Relaxed structures from a DFT study of interstitial H in amorphous In-Ga-Zn oxide (In:Ga:Zn = 1:4:1)

They can include metastable forms and reference structures, such as a clean host or a free molecule. Learned potentials proposed many of the starting structures, and made any amorphous part.

A periodic cell (Ga48HIn12O102Zn12, charge +1), relaxed in r2SCAN:
175
Lattice="12.9088 0 0 0 12.9088 0 0 0 12.9088" pbc="T T T"
In 2.697 10.027 0.103
In 1.274 0.099 0.234
O 8.132 1.264 0.174
O 10.723 9.321 0.346
O 4.783 10.801 0.463
Ga 7.279 4.076 0.569
O 6.78 5.919 0.602
O 12.506 1.246 0.667
O 0.111 3.685 0.921
Zn 10.947 0.124 1.037
Ga 6.179 9.685 0.96
Ga 0.801 5.387 1.129
O 7.752 10.73 1.143
Ga 4.485 12.521 1.078
O 10.172 2.077 1.225
O 12.78 11.476 1.161
Ga 8.814 6.561 1.279
O 3.869 2.914 1.522
O 4.203 6.688 1.455
O 2.705 12.303 1.49
O 8.836 4.735 1.643
In 11.825 7.958 1.553
O 6.965 2.796 1.902
Ga 11.798 2.694 1.978
Ga 8.538 1.724 2.087
O 0.596 6.909 2.13
Ga 5.964 6.958 2.143
O 7.671 7.748 2.146
O 2.293 9.593 2.062
O 10.222 7.046 2.415
O 5.38 8.859 2.455
Ga 0.725 10.566 2.568
O 4.864 0.353 2.722
O 9.302 12.823 2.689
Ga 2.565 3.133 2.803
O 1.719 4.736 2.82
Ga 8.393 11.123 2.906
In 5.363 2.427 3.094
O 11.375 4.117 3.126
Zn 3.539 5.725 3.071
Ga 3.624 8.987 3.15
O 12.642 9.144 3.165
Ga 9.543 4.354 3.321
O 11.898 1.344 3.422
O 1.859 1.572 3.394
Zn 2.9 12.801 3.5
O 5.505 6.028 3.648
O 8.967 2.587 3.73
O 2.861 7.421 3.838
O 9.452 9.95 3.771
Ga 0.854 7.745 3.855
O 6.888 11.163 3.942
O 1.371 11.601 3.909
O 3.944 3.713 4.048
In 8.977 7.864 3.95
Ga 10.588 0.217 4.11
Zn 0.024 4.73 4.152
O 8.829 5.659 4.446
Zn 5.716 12.549 4.369
Zn 6.119 9.474 4.494
O 4.194 10.066 4.525
O 11.511 11.603 4.522
Ga 0.438 1.566 4.568
O 6.254 1.49 4.815
O 12.757 6.489 4.827
O 7.177 7.991 5.092
O 0.468 3.223 5.321
Ga 5.999 6.559 5.355
Ga 10.629 10.148 5.386
Ga 0.351 11.438 5.447
O 3.976 12.715 5.353
O 10.392 8.297 5.51
O 1.434 8.576 5.478
In 8.112 1.901 5.605
O 9.773 0.644 5.681
Ga 2.917 7.473 5.848
Ga 3.889 4.319 5.857
O 0.451 0.364 5.973
Ga 3.518 11.001 5.986
Ga 11.617 7.109 6.099
O 4.73 7.699 6.097
O 5.582 4.935 6.245
O 2.601 5.635 6.173
Ga 8.866 5.37 6.251
O 12.323 10.185 6.485
Zn 4.429 1.321 6.563
O 8.232 3.677 6.557
O 3.105 2.874 6.672
O 10.58 5.703 6.71
O 9.527 10.923 6.739
O 1.834 10.999 6.665
Ga 1.333 3.328 6.953
Ga 0.972 9.355 7.241
O 4.643 10.375 7.326
O 7.598 6.062 7.447
Ga 9.977 12.637 7.359
O 5.824 2.426 7.539
Ga 6.692 4.118 7.658
O 12.442 7.586 7.748
O 2.36 8.025 7.704
Zn 5.255 8.548 7.744
Ga 0.435 0.334 7.823
O 0.299 4.595 7.805
O 8.635 0.955 8.001
Zn 11.28 4.722 8.148
In 1.409 6.237 8.114
O 0.902 2.083 8.289
O 11.594 12.897 8.251
O 4.443 0.303 8.376
In 8.627 10.062 8.417
O 10.961 2.905 8.595
O 6.988 11.525 8.625
Ga 5.16 11.571 8.594
O 9.46 8.107 8.723
O 6.956 8.758 8.849
Ga 7.879 7.108 8.923
Ga 9.266 2.382 9.022
Ga 11.155 7.503 9.103
Ga 5.205 1.843 9.172
O 8.096 3.734 9.157
O 1.309 9.756 9.235
O 1.542 12.675 9.181
O 5.72 4.493 9.286
O 2.814 5.179 9.294
O 4.603 7.56 9.291
O 9.477 11.749 9.378
Ga 12.523 2.683 9.516
Ga 7.903 12.826 9.602
Ga 4.482 5.758 9.668
O 10.908 5.794 9.732
In 2.812 8.453 9.834
Zn 2.224 1.321 10.125
O 6.682 1.303 10.186
O 4.795 10.543 10.194
Ga 1.119 11.251 10.226
O 3.841 2.341 10.286
O 1.143 7.039 10.276
In 11.03 12.745 10.406
O 7.392 6.244 10.512
O 9.437 1.335 10.605
Ga 7.106 4.228 10.624
O 0.379 3.803 10.746
O 11.41 8.361 10.727
Zn 6.553 9.615 10.658
O 12.51 1.292 10.753
Zn 1.681 5.129 10.853
H 4.551 11.09 10.956
O 12.357 11.26 10.997
O 8.595 9.676 11.269
O 7.359 12.061 11.418
O 4.729 6.003 11.534
Ga 0.07 7.72 11.586
In 10.659 5.267 11.73
O 2.142 11.569 11.746
Ga 9.879 8.504 11.807
O 11.062 3.285 11.93
Ga 6.363 6.815 11.936
O 3.151 8.342 11.931
Ga 6.714 0.838 11.999
O 8.527 3.997 11.977
O 1.938 1.833 12.121
O 6.053 3.466 12.082
Ga 9.491 2.355 12.234
Ga 0.001 2.626 12.206
O 6.255 8.599 12.342
In 4.029 2.641 12.363
O 9.404 6.845 12.436
Ga 8.628 11.176 12.41
O 10.311 11.931 12.514
Ga 12.027 10.502 12.639
O 5.019 0.749 12.662
O 2.135 5.451 12.72
O 12.274 6.381 12.72
Ga 3.481 6.693 12.72
O 0.495 9.142 12.681

A periodic cell (Ga48HIn12O102Zn12, charge +1), relaxed in HSE06:
175
Lattice="12.9088 0 0 0 12.9088 0 0 0 12.9088" pbc="T T T"
In 2.709 10.025 0.073
In 1.285 0.098 0.228
O 8.139 1.288 0.173
O 10.761 9.304 0.348
O 4.78 10.805 0.466
Ga 7.284 4.074 0.559
O 6.781 5.913 0.608
O 12.531 1.247 0.674
O 0.122 3.682 0.921
Zn 10.969 0.128 1.012
Ga 6.175 9.689 0.96
Ga 0.805 5.381 1.127
O 12.803 11.472 1.142
Ga 4.486 12.521 1.087
O 10.191 2.06 1.214
O 7.751 10.724 1.155
Ga 8.805 6.561 1.286
O 4.207 6.703 1.435
O 3.878 2.906 1.516
O 2.708 12.33 1.487
O 8.847 4.739 1.633
In 11.813 7.94 1.571
O 6.98 2.807 1.902
Ga 11.805 2.691 1.974
O 2.318 9.619 2.033
Ga 8.553 1.733 2.076
O 0.561 6.878 2.15
Ga 5.956 6.958 2.144
O 7.662 7.731 2.16
O 10.204 7.059 2.425
O 5.377 8.863 2.452
Ga 0.746 10.566 2.546
O 4.856 0.352 2.729
O 9.283 12.832 2.708
Ga 2.59 3.127 2.811
O 1.746 4.73 2.809
Ga 8.384 11.13 2.92
Zn 3.52 5.753 3.047
In 5.378 2.417 3.076
O 11.391 4.121 3.108
Ga 3.622 9.002 3.143
O 12.667 9.143 3.136
Ga 9.566 4.378 3.304
O 11.894 1.344 3.423
O 1.857 1.586 3.412
Zn 2.894 12.814 3.5
O 5.471 6.037 3.644
O 9.004 2.611 3.7
O 2.844 7.445 3.822
O 9.435 9.95 3.784
Ga 0.843 7.745 3.861
O 1.364 11.6 3.897
In 8.966 7.866 3.96
O 6.885 11.169 3.953
Ga 10.584 0.217 4.107
O 3.966 3.674 4.052
Zn 0.026 4.739 4.15
Zn 5.727 12.571 4.38
O 8.846 5.654 4.451
Zn 6.118 9.478 4.486
O 4.188 10.066 4.526
O 11.498 11.605 4.531
Ga 0.429 1.567 4.569
O 6.319 1.497 4.753
O 12.746 6.495 4.836
O 7.161 7.976 5.082
O 0.446 3.221 5.32
Ga 5.972 6.559 5.347
Ga 10.623 10.148 5.391
Ga 0.351 11.437 5.434
O 3.987 12.721 5.37
In 8.143 1.94 5.535
O 10.391 8.298 5.502
O 1.431 8.57 5.476
O 9.766 0.659 5.676
Ga 3.884 4.31 5.845
Ga 2.911 7.473 5.837
O 0.444 0.359 5.971
Ga 3.529 11.005 5.986
Ga 11.6 7.1 6.106
O 4.718 7.701 6.099
O 5.571 4.938 6.241
O 2.608 5.638 6.151
Ga 8.856 5.359 6.254
O 8.206 3.67 6.55
O 12.331 10.184 6.473
Zn 4.348 1.311 6.621
O 1.84 10.994 6.643
O 3.07 2.885 6.667
O 10.566 5.695 6.717
O 9.535 10.927 6.751
Ga 1.301 3.325 6.95
Ga 0.979 9.362 7.226
O 4.648 10.385 7.328
Ga 9.971 12.647 7.344
O 7.604 6.052 7.455
O 5.772 2.433 7.553
Ga 6.67 4.106 7.655
O 12.421 7.576 7.75
O 2.338 8.016 7.697
Zn 5.243 8.555 7.748
Ga 0.411 0.338 7.821
O 0.297 4.611 7.793
O 8.653 0.927 8.037
In 1.41 6.233 8.096
Zn 11.283 4.731 8.163
O 0.859 2.086 8.28
O 11.575 12.896 8.251
O 4.444 0.287 8.405
In 8.632 10.06 8.414
O 10.944 2.921 8.625
O 7.005 11.519 8.613
Ga 5.182 11.564 8.599
O 9.456 8.113 8.726
O 6.962 8.755 8.848
Ga 7.88 7.106 8.92
Ga 9.258 2.368 9.039
Ga 11.148 7.507 9.109
Ga 5.218 1.82 9.191
O 8.065 3.698 9.155
O 1.332 9.771 9.219
O 1.518 12.69 9.181
O 5.725 4.531 9.28
O 2.808 5.216 9.301
O 4.574 7.579 9.288
O 9.476 11.71 9.418
Ga 12.498 2.655 9.534
Ga 7.918 12.8 9.61
Ga 4.48 5.777 9.666
O 10.903 5.802 9.747
In 2.773 8.426 9.829
Zn 2.228 1.32 10.138
O 6.69 1.271 10.192
O 4.843 10.571 10.211
Ga 1.12 11.255 10.219
O 3.859 2.325 10.304
O 1.114 7.041 10.268
In 11.024 12.722 10.406
O 7.397 6.253 10.518
O 9.454 1.332 10.621
Ga 7.102 4.241 10.618
O 0.401 3.764 10.739
O 11.403 8.358 10.732
Zn 6.559 9.589 10.665
O 12.483 1.277 10.771
Zn 1.655 5.135 10.846
H 4.611 11.122 10.968
O 12.359 11.25 10.989
O 8.591 9.654 11.312
O 7.385 12.056 11.433
O 4.733 6.021 11.528
Ga 0.057 7.716 11.592
In 10.654 5.276 11.736
O 2.134 11.568 11.745
Ga 9.889 8.497 11.825
O 11.071 3.306 11.945
Ga 6.368 6.809 11.947
O 3.148 8.346 11.911
Ga 6.738 0.82 12.004
O 8.529 3.998 11.969
O 1.949 1.819 12.122
O 6.052 3.486 12.075
Ga 9.503 2.366 12.228
Ga 0.008 2.622 12.212
In 4.053 2.615 12.369
O 6.251 8.59 12.356
Ga 8.639 11.161 12.425
O 9.411 6.843 12.452
O 10.319 11.911 12.524
Ga 12.054 10.488 12.632
O 5.051 0.746 12.682
O 2.119 5.488 12.71
O 12.263 6.385 12.722
Ga 3.482 6.705 12.706
O 0.519 9.142 12.656

A periodic cell (Ga48HIn12O102Zn12, charge +1), relaxed in r2SCAN:
175
Lattice="12.9088 0 0 0 12.9088 0 0 0 12.9088" pbc="T T T"
O 8.168 1.384 0.179
In 1.291 0.113 0.26
O 10.766 9.385 0.336
O 4.926 10.867 0.431
Ga 7.379 4.095 0.604
O 6.796 5.879 0.627
O 12.534 1.269 0.688
O 0.179 3.691 0.938
Ga 6.253 9.665 0.924
Zn 10.992 0.123 1.072
Ga 0.85 5.4 1.115
O 7.835 10.673 1.137
Ga 4.574 12.579 1.059
O 10.22 2.106 1.241
O 12.796 11.497 1.152
Ga 8.909 6.602 1.295
O 4.231 6.701 1.45
O 3.891 2.985 1.53
In 11.899 7.998 1.509
O 2.788 12.328 1.451
O 8.928 4.77 1.64
O 7.016 2.844 1.938
O 2.382 9.642 1.946
Ga 11.851 2.696 1.99
Ga 8.592 1.748 2.105
O 0.643 6.919 2.109
Ga 5.995 6.955 2.149
O 7.705 7.742 2.125
O 10.29 7.126 2.419
O 5.422 8.857 2.404
Ga 0.817 10.566 2.507
O 4.911 0.413 2.704
O 9.325 12.836 2.69
Ga 2.589 3.151 2.825
O 1.757 4.762 2.837
Ga 8.414 11.135 2.914
In 5.399 2.474 3.111
O 11.43 4.119 3.131
Zn 3.547 5.758 3.065
Ga 3.658 8.999 3.075
O 12.723 9.167 3.123
Ga 9.605 4.364 3.332
O 11.912 1.334 3.441
O 1.863 1.583 3.372
Zn 2.928 12.82 3.469
O 5.514 6.019 3.644
O 9.022 2.603 3.747
O 2.871 7.47 3.818
Ga 0.866 7.747 3.844
O 9.428 9.986 3.856
O 6.872 11.185 3.888
O 1.384 11.62 3.873
In 9.015 7.896 3.962
Ga 10.605 0.205 4.134
O 3.961 3.703 4.076
Zn 0.074 4.732 4.158
O 8.881 5.68 4.434
Zn 5.737 12.585 4.357
Zn 6.133 9.5 4.489
O 4.205 10.081 4.456
Ga 0.461 1.563 4.575
O 11.495 11.586 4.573
O 6.292 1.51 4.809
O 12.744 6.494 4.785
O 7.181 7.995 5.052
O 0.495 3.222 5.329
Ga 6.016 6.564 5.347
O 3.978 12.748 5.31
Ga 0.365 11.427 5.421
O 10.417 8.311 5.534
O 1.396 8.537 5.503
Ga 10.593 10.172 5.515
In 8.14 1.903 5.609
O 9.748 0.59 5.697
Ga 2.926 7.502 5.829
Ga 3.9 4.334 5.874
Ga 3.554 11.016 5.927
O 0.455 0.354 5.972
Ga 11.653 7.119 6.091
O 4.741 7.71 6.067
Ga 8.895 5.379 6.241
O 2.622 5.666 6.162
O 5.592 4.953 6.255
O 8.233 3.694 6.531
O 12.333 10.223 6.521
Zn 4.403 1.305 6.579
O 1.875 10.977 6.613
O 3.117 2.892 6.697
O 10.607 5.716 6.706
O 9.495 10.873 6.921
Ga 1.349 3.352 6.967
O 4.784 10.451 7.183
Ga 0.97 9.375 7.251
O 7.62 6.074 7.423
Ga 9.936 12.616 7.404
O 5.804 2.436 7.539
Ga 6.702 4.12 7.646
O 12.472 7.595 7.742
O 2.433 8.087 7.708
Zn 5.269 8.602 7.668
Ga 0.38 0.359 7.818
O 0.359 4.651 7.808
O 8.601 1.015 7.977
Zn 11.346 4.755 8.136
In 1.476 6.295 8.135
O 11.548 0.022 8.284
O 0.891 2.098 8.284
O 4.406 0.304 8.402
O 11.004 2.935 8.571
In 8.561 10.104 8.749
Ga 4.987 11.498 8.694
O 9.468 8.135 8.791
O 6.932 8.72 8.824
Ga 7.91 7.111 8.898
O 6.835 11.528 8.924
Ga 9.312 2.428 8.996
O 8.141 3.778 9.117
Ga 11.176 7.53 9.089
Ga 5.153 1.867 9.163
O 1.182 9.763 9.205
O 1.504 12.684 9.157
O 5.755 4.493 9.305
O 2.88 5.19 9.272
O 4.675 7.596 9.336
O 9.383 11.904 9.445
Ga 7.816 0.056 9.539
Ga 12.544 2.709 9.531
Ga 4.528 5.778 9.69
O 10.945 5.813 9.716
In 2.866 8.656 9.789
O 4.344 10.319 10.002
Zn 2.233 1.299 10.103
O 6.662 1.392 10.18
Ga 1.055 11.266 10.197
O 3.811 2.381 10.297
O 1.247 7.076 10.265
Zn 5.762 9.092 10.449
O 7.437 6.24 10.502
In 10.992 12.809 10.462
O 9.435 1.444 10.608
Ga 7.176 4.251 10.596
O 0.425 3.826 10.746
O 11.472 8.356 10.718
O 12.504 1.326 10.773
Zn 1.732 5.153 10.827
O 12.288 11.263 10.969
O 8.735 9.771 11.195
H 6.519 11.712 11.456
O 4.799 5.975 11.556
Ga 0.139 7.727 11.553
O 7.317 12.235 11.623
In 10.703 5.327 11.716
O 2.029 11.593 11.747
Ga 9.943 8.557 11.785
O 3.237 8.363 11.908
O 11.114 3.351 11.957
O 8.565 4.057 11.97
Ga 6.454 6.771 11.967
Ga 6.663 1.35 12.051
O 1.926 1.841 12.12
O 6.146 3.327 12.086
Ga 0.036 2.656 12.216
Ga 9.561 2.412 12.253
O 6.283 8.573 12.281
In 3.926 2.679 12.383
O 9.437 6.902 12.435
Ga 8.677 11.166 12.418
O 10.264 12.066 12.507
O 5.01 0.839 12.645
Ga 12.124 10.492 12.617
O 2.195 5.446 12.705
O 12.331 6.395 12.699
Ga 3.525 6.717 12.706
O 0.536 9.128 12.677
In 2.892 10.125 12.907

A periodic cell (Ga48HIn12O102Zn12, charge +1), relaxed in HSE06:
175
Lattice="12.9088 0 0 0 12.9088 0 0 0 12.9088" pbc="T T T"
In 1.296 0.111 0.25
O 8.178 1.402 0.175
O 10.83 9.362 0.34
O 4.904 10.863 0.432
Ga 7.381 4.089 0.595
O 6.796 5.872 0.624
O 12.556 1.27 0.696
O 0.183 3.693 0.938
Ga 6.239 9.67 0.915
Zn 11.003 0.131 1.042
Ga 0.86 5.396 1.114
O 7.825 10.668 1.146
O 12.824 11.492 1.134
Ga 4.564 12.571 1.067
O 10.235 2.092 1.231
Ga 8.899 6.595 1.3
O 4.237 6.716 1.428
O 3.894 2.971 1.526
In 11.885 7.971 1.537
O 2.78 12.364 1.455
O 8.929 4.769 1.637
O 7.026 2.844 1.935
O 2.402 9.67 1.926
Ga 11.855 2.694 1.989
Ga 8.604 1.752 2.094
O 0.615 6.892 2.127
Ga 5.989 6.954 2.146
O 7.699 7.719 2.138
O 10.27 7.128 2.43
O 5.422 8.86 2.397
Ga 0.834 10.571 2.494
O 4.906 0.405 2.707
O 9.308 12.842 2.706
Ga 2.614 3.147 2.84
O 1.783 4.756 2.83
Ga 8.405 11.136 2.922
Zn 3.528 5.79 3.039
In 5.412 2.455 3.094
O 11.439 4.122 3.119
Ga 3.66 9.015 3.065
O 12.747 9.163 3.098
Ga 9.62 4.381 3.321
O 11.908 1.337 3.447
O 1.859 1.601 3.4
Zn 2.917 12.836 3.472
O 5.482 6.027 3.636
O 9.048 2.621 3.722
O 2.856 7.496 3.804
Ga 0.86 7.75 3.852
O 9.415 9.981 3.861
O 6.876 11.188 3.905
O 1.375 11.62 3.869
In 9.004 7.894 3.972
Ga 10.6 0.205 4.131
O 3.987 3.658 4.083
Zn 0.071 4.741 4.159
O 8.895 5.673 4.444
Zn 5.744 12.598 4.365
Zn 6.133 9.502 4.483
O 4.203 10.082 4.451
Ga 0.448 1.571 4.584
O 11.481 11.59 4.583
O 6.351 1.51 4.754
O 12.733 6.503 4.79
O 7.168 7.978 5.042
O 0.473 3.227 5.336
Ga 5.993 6.561 5.334
O 3.984 12.752 5.322
Ga 0.362 11.429 5.417
O 10.415 8.313 5.528
O 1.395 8.526 5.509
Ga 10.588 10.171 5.518
In 8.166 1.935 5.551
O 9.746 0.609 5.692
Ga 2.923 7.497 5.823
Ga 3.902 4.323 5.864
Ga 3.558 11.017 5.92
O 0.442 0.353 5.976
O 2.635 5.664 6.144
Ga 11.64 7.116 6.099
O 4.732 7.71 6.062
Ga 8.89 5.369 6.248
O 5.589 4.954 6.251
O 8.217 3.685 6.528
O 12.338 10.221 6.51
Zn 4.332 1.296 6.625
O 1.878 10.971 6.591
O 3.087 2.902 6.692
O 10.598 5.713 6.714
O 9.499 10.881 6.928
Ga 1.325 3.362 6.969
Ga 0.976 9.38 7.241
O 4.784 10.453 7.176
O 7.633 6.062 7.439
Ga 9.929 12.627 7.39
O 5.762 2.441 7.55
Ga 6.689 4.107 7.647
O 12.456 7.596 7.745
O 2.425 8.082 7.707
Zn 5.268 8.603 7.663
Ga 0.352 0.373 7.819
O 0.364 4.678 7.8
O 8.613 0.991 8.003
Zn 11.355 4.769 8.15
In 1.483 6.302 8.138
O 11.526 0.027 8.289
O 0.852 2.11 8.278
O 4.402 0.29 8.425
O 10.989 2.957 8.598
In 8.561 10.1 8.738
Ga 4.993 11.486 8.689
O 9.465 8.144 8.797
O 6.939 8.718 8.822
Ga 7.913 7.112 8.9
O 6.838 11.515 8.916
Ga 9.307 2.413 9.008
O 8.117 3.743 9.118
Ga 11.173 7.542 9.096
Ga 5.163 1.846 9.178
O 1.206 9.78 9.192
O 1.477 12.703 9.155
O 5.763 4.518 9.302
O 2.878 5.207 9.279
O 4.668 7.599 9.326
Ga 7.819 0.032 9.539
O 9.373 11.874 9.482
Ga 12.519 2.689 9.551
Ga 4.527 5.785 9.688
O 10.949 5.829 9.731
In 2.866 8.657 9.777
O 4.344 10.311 9.986
Zn 2.234 1.301 10.111
O 6.668 1.361 10.184
Ga 1.058 11.274 10.19
O 3.828 2.363 10.315
O 1.242 7.081 10.255
Zn 5.755 9.081 10.444
O 7.445 6.244 10.509
In 10.98 12.789 10.469
O 9.453 1.444 10.619
Ga 7.176 4.258 10.593
O 0.434 3.8 10.744
O 11.477 8.361 10.724
O 12.474 1.32 10.793
Zn 1.714 5.155 10.823
O 12.298 11.268 10.972
O 8.741 9.751 11.237
O 4.807 5.986 11.548
H 6.507 11.721 11.497
Ga 0.146 7.73 11.55
O 7.316 12.226 11.639
In 10.717 5.343 11.721
O 2.036 11.599 11.74
Ga 9.963 8.556 11.807
O 3.254 8.366 11.883
O 11.118 3.377 11.976
O 8.562 4.058 11.966
Ga 6.459 6.769 11.971
Ga 6.677 1.351 12.052
O 1.93 1.831 12.117
O 6.151 3.318 12.078
Ga 9.569 2.427 12.245
Ga 0.037 2.655 12.224
O 6.278 8.569 12.283
In 3.937 2.638 12.392
Ga 8.673 11.161 12.426
O 9.457 6.9 12.453
O 10.259 12.055 12.512
O 0.6 9.143 12.625
Ga 12.171 10.473 12.609
O 5.035 0.83 12.665
O 2.184 5.481 12.698
O 12.334 6.412 12.699
Ga 3.531 6.726 12.688
In 2.878 10.111 12.878

A periodic cell (Ga48HIn12O102Zn12, charge +1), relaxed in r2SCAN:
175
Lattice="12.9088 0 0 0 12.9088 0 0 0 12.9088" pbc="T T T"
In 2.688 10.092 0.091
O 8.145 1.227 0.153
In 1.284 0.129 0.287
O 10.783 9.333 0.302
Ga 7.252 4.125 0.547
O 6.809 6.004 0.522
O 4.968 10.754 0.492
O 12.483 1.252 0.675
O 0.114 3.693 0.913
Zn 10.9 0.138 1.023
Ga 0.843 5.379 1.098
Ga 6.425 9.517 1.146
Ga 4.555 12.476 1.084
O 10.151 2.114 1.212
Ga 8.768 6.629 1.206
O 7.912 10.671 1.168
O 12.79 11.485 1.152
O 4.195 6.644 1.418
O 2.762 12.214 1.442
O 3.88 2.911 1.521
In 11.819 7.934 1.502
O 8.772 4.811 1.644
O 6.961 2.803 1.855
Ga 11.792 2.694 1.968
O 7.601 7.897 2.014
O 2.269 9.571 2.033
Ga 8.529 1.733 2.067
O 0.569 6.881 2.104
Ga 5.938 6.923 2.086
O 10.153 7.12 2.368
O 5.335 8.789 2.501
Ga 0.709 10.545 2.557
O 4.863 0.356 2.711
O 9.339 12.833 2.685
Ga 2.571 3.109 2.797
O 1.728 4.715 2.796
Ga 8.443 11.138 2.931
Zn 3.542 5.692 3.033
In 5.379 2.431 3.08
O 11.357 4.127 3.095
Ga 3.581 8.964 3.135
O 12.62 9.122 3.121
O 1.847 1.538 3.344
Ga 9.524 4.37 3.28
O 11.896 1.358 3.439
Zn 2.909 12.771 3.476
O 5.564 5.908 3.552
O 8.948 2.606 3.706
O 2.819 7.382 3.788
Ga 0.823 7.726 3.815
O 6.851 11.132 3.843
O 9.432 9.976 3.885
O 1.349 11.601 3.887
O 3.942 3.686 4.045
In 9.002 7.891 3.964
Ga 10.618 0.195 4.117
Zn 0.025 4.703 4.121
Zn 5.725 12.537 4.346
O 8.837 5.67 4.427
Zn 6.079 9.451 4.472
O 4.158 10.095 4.455
Ga 0.458 1.56 4.566
O 11.502 11.576 4.577
O 6.271 1.475 4.789
O 12.741 6.461 4.776
O 7.167 7.951 5.015
Ga 6.024 6.49 5.25
O 0.506 3.225 5.306
O 3.973 12.729 5.313
O 10.423 8.283 5.527
O 1.388 8.538 5.454
Ga 10.612 10.145 5.515
Ga 0.356 11.427 5.451
In 8.124 1.884 5.578
O 9.741 0.579 5.668
Ga 2.867 7.424 5.785
Ga 3.912 4.296 5.851
O 4.703 7.646 5.88
Ga 3.524 11.013 5.93
O 0.452 0.358 5.97
Ga 11.663 7.094 6.084
O 5.616 4.906 6.209
Ga 8.909 5.325 6.218
O 2.614 5.599 6.174
O 12.343 10.194 6.532
Zn 4.425 1.289 6.568
O 8.264 3.641 6.553
O 1.859 10.981 6.632
O 3.126 2.857 6.672
O 10.614 5.687 6.681
Ga 1.367 3.381 6.947
O 9.54 10.86 6.924
Ga 1.002 9.354 7.248
O 4.732 10.363 7.169
O 7.645 6.01 7.407
Ga 9.967 12.617 7.371
Zn 5.12 8.492 7.522
O 5.832 2.398 7.563
Ga 6.712 4.089 7.654
O 12.491 7.58 7.73
O 2.449 8.069 7.657
Ga 0.4 0.378 7.819
O 0.362 4.667 7.799
O 8.623 1 7.957
Zn 11.352 4.732 8.114
In 1.494 6.301 8.186
O 11.565 0.022 8.268
O 4.482 0.229 8.339
O 0.888 2.122 8.26
O 10.989 2.926 8.578
O 6.956 8.63 8.641
Ga 5.08 11.435 8.621
O 9.48 8.1 8.738
O 6.932 11.459 8.711
In 8.645 10.074 8.756
Ga 7.981 7.005 8.877
Ga 9.296 2.419 9.01
Ga 11.194 7.503 9.064
Ga 5.182 1.766 9.168
O 8.087 3.733 9.159
O 4.672 7.545 9.155
O 1.319 9.75 9.222
O 1.513 12.687 9.157
O 5.742 4.514 9.266
O 2.866 5.113 9.272
H 6.352 8.719 9.398
Ga 7.825 12.897 9.428
Ga 12.55 2.717 9.514
O 9.41 11.89 9.452
Ga 4.504 5.778 9.629
O 10.897 5.797 9.685
In 3.04 8.695 9.81
O 4.486 10.373 10.031
O 6.671 1.233 10.216
Zn 2.216 1.259 10.177
Ga 1.094 11.254 10.199
O 3.842 2.269 10.296
O 1.325 7.071 10.277
In 11.016 12.809 10.447
O 7.425 6.274 10.486
O 9.448 1.414 10.603
Ga 7.093 4.261 10.623
O 11.526 8.343 10.669
O 12.536 1.328 10.755
O 0.363 3.858 10.755
Zn 1.742 5.115 10.837
O 12.312 11.256 10.941
O 8.81 9.704 11.109
O 4.771 6.132 11.472
Ga 0.196 7.749 11.529
Zn 5.687 10.478 11.492
O 7.159 11.87 11.581
In 10.751 5.299 11.696
Ga 9.997 8.503 11.738
O 2.058 11.623 11.75
O 11.061 3.316 11.945
Ga 6.398 6.966 11.859
O 3.233 8.422 11.939
Ga 6.726 0.745 12.024
O 8.497 4.013 11.978
O 1.936 1.855 12.15
O 6.006 3.541 12.075
Ga 9.473 2.398 12.227
Ga 0.001 2.646 12.205
O 6.338 8.725 12.348
In 4.044 2.633 12.365
O 9.477 6.866 12.398
Ga 8.659 11.093 12.359
O 10.286 11.969 12.486
O 0.557 9.18 12.633
Ga 12.081 10.52 12.606
O 5.026 0.739 12.674
O 2.183 5.458 12.698
O 12.346 6.418 12.663
Ga 3.498 6.742 12.673
